Relaxed structures: Nb3Mn8Zn

In Nb3Mn8Zn, every Mn atom was replaced by Cr, Fe or Co. Each began in the structure of Nb3Mn8Zn, and the atoms and the lattice relaxed within its symmetry.

Nb3Mn8Zn (P3m1), relaxed in HSE06:
{"group": "P3m1", "cell": {"a": 4.72, "c": 7.711}, "sites": [["Mn", "1c", "2/3", "1/3", 0.4189], ["Mn", "1c", "2/3", "1/3", 0.9558], ["Mn", "3d", 0.0148, 0.5074, 0.1928], ["Mn", "3d", 0.3233, 0.1616, 0.6916], ["Nb", "1a", 0, 0, 0.3795], ["Nb", "1a", 0, 0, 0.9985], ["Nb", "1b", "1/3", "2/3", 0.5244], ["Zn", "1b", "1/3", "2/3", 0.8835]]}

Nb3Mn8Zn (P3m1), relaxed in HISS:
{"group": "P3m1", "cell": {"a": 4.725, "c": 7.661}, "sites": [["Mn", "1c", "2/3", "1/3", 0.4181], ["Mn", "1c", "2/3", "1/3", 0.9646], ["Mn", "3d", 0.0131, 0.5066, 0.1946], ["Mn", "3d", 0.3198, 0.1599, 0.6888], ["Nb", "1a", 0, 0, 0.3815], ["Nb", "1a", 0, 0, 0.9961], ["Nb", "1b", "1/3", "2/3", 0.5193], ["Zn", "1b", "1/3", "2/3", 0.8839]]}

Nb3Cr8Zn (P3m1), relaxed in HSE06:
{"group": "P3m1", "cell": {"a": 4.835, "c": 7.842}, "sites": [["Cr", "1c", "2/3", "1/3", 0.4489], ["Cr", "1c", "2/3", "1/3", 0.9463], ["Cr", "3d", 0.0064, 0.5032, 0.1914], ["Cr", "3d", 0.332, 0.166, 0.6949], ["Nb", "1a", 0, 0, 0.3816], ["Nb", "1a", 0, 0, 0.9981], ["Nb", "1b", "1/3", "2/3", 0.502], ["Zn", "1b", "1/3", "2/3", 0.8782]]}

Nb3Cr8Zn (P3m1), relaxed in HISS:
{"group": "P3m1", "cell": {"a": 4.831, "c": 7.787}, "sites": [["Cr", "1c", "2/3", "1/3", 0.4525], ["Cr", "1c", "2/3", "1/3", 0.9509], ["Cr", "3d", 0.0056, 0.5028, 0.191], ["Cr", "3d", 0.3359, 0.168, 0.6944], ["Nb", "1a", 0, 0, 0.3803], ["Nb", "1a", 0, 0, 0.9963], ["Nb", "1b", "1/3", "2/3", 0.4995], ["Zn", "1b", "1/3", "2/3", 0.8781]]}

Nb3Fe8Zn (P3m1), spin-polarized, not the ground state, relaxed in HSE06 (doubtful):
{"group": "P3m1", "cell": {"a": 4.952, "c": 8.008}, "sites": [["Fe", "1c", "2/3", "1/3", 0.4441], ["Fe", "1c", "2/3", "1/3", 0.9407], ["Fe", "3d", 0.0035, 0.5018, 0.1927], ["Fe", "3d", 0.3302, 0.1651, 0.6925], ["Nb", "1a", 0, 0, 0.0017], ["Nb", "1a", 0, 0, 0.3829], ["Nb", "1b", "1/3", "2/3", 0.5075], ["Zn", "1b", "1/3", "2/3", 0.8816]]}

Nb3Fe8Zn (P3m1), spin-polarized, not the ground state, relaxed in HISS (doubtful):
{"group": "P3m1", "cell": {"a": 5.0, "c": 7.94}, "sites": [["Fe", "1c", "2/3", "1/3", 0.4453], ["Fe", "1c", "2/3", "1/3", 0.9416], ["Fe", "3d", 0.0033, 0.5016, 0.1934], ["Fe", "3d", 0.3318, 0.1659, 0.6946], ["Nb", "1a", 0, 0, 0.3827], ["Nb", "1a", 0, 0, 0.9976], ["Nb", "1b", "1/3", "2/3", 0.5019], ["Zn", "1b", "1/3", "2/3", 0.8807]]}

Nb3Co8Zn (P3m1), spin-polarized, relaxed in HSE06 (doubtful):
{"group": "P3m1", "cell": {"a": 4.797, "c": 8.003}, "sites": [["Co", "1c", "2/3", "1/3", 0.4464], ["Co", "1c", "2/3", "1/3", 0.9452], ["Co", "3d", 0.0018, 0.5009, 0.1903], ["Co", "3d", 0.3249, 0.1625, 0.6948], ["Nb", "1a", 0, 0, 0.0068], ["Nb", "1a", 0, 0, 0.3832], ["Nb", "1b", "1/3", "2/3", 0.498], ["Zn", "1b", "1/3", "2/3", 0.879]]}

Nb3Co8Zn (P3m1), spin-polarized, relaxed in HISS (doubtful):
{"group": "P3m1", "cell": {"a": 4.737, "c": 8.383}, "sites": [["Co", "1c", "2/3", "1/3", 0.4464], ["Co", "1c", "2/3", "1/3", 0.9474], ["Co", "3d", 0.0003, 0.5002, 0.1864], ["Co", "3d", 0.3296, 0.1648, 0.6998], ["Nb", "1a", 0, 0, 0.0073], ["Nb", "1a", 0, 0, 0.3658], ["Nb", "1b", "1/3", "2/3", 0.5218], ["Zn", "1b", "1/3", "2/3", 0.8665]]}
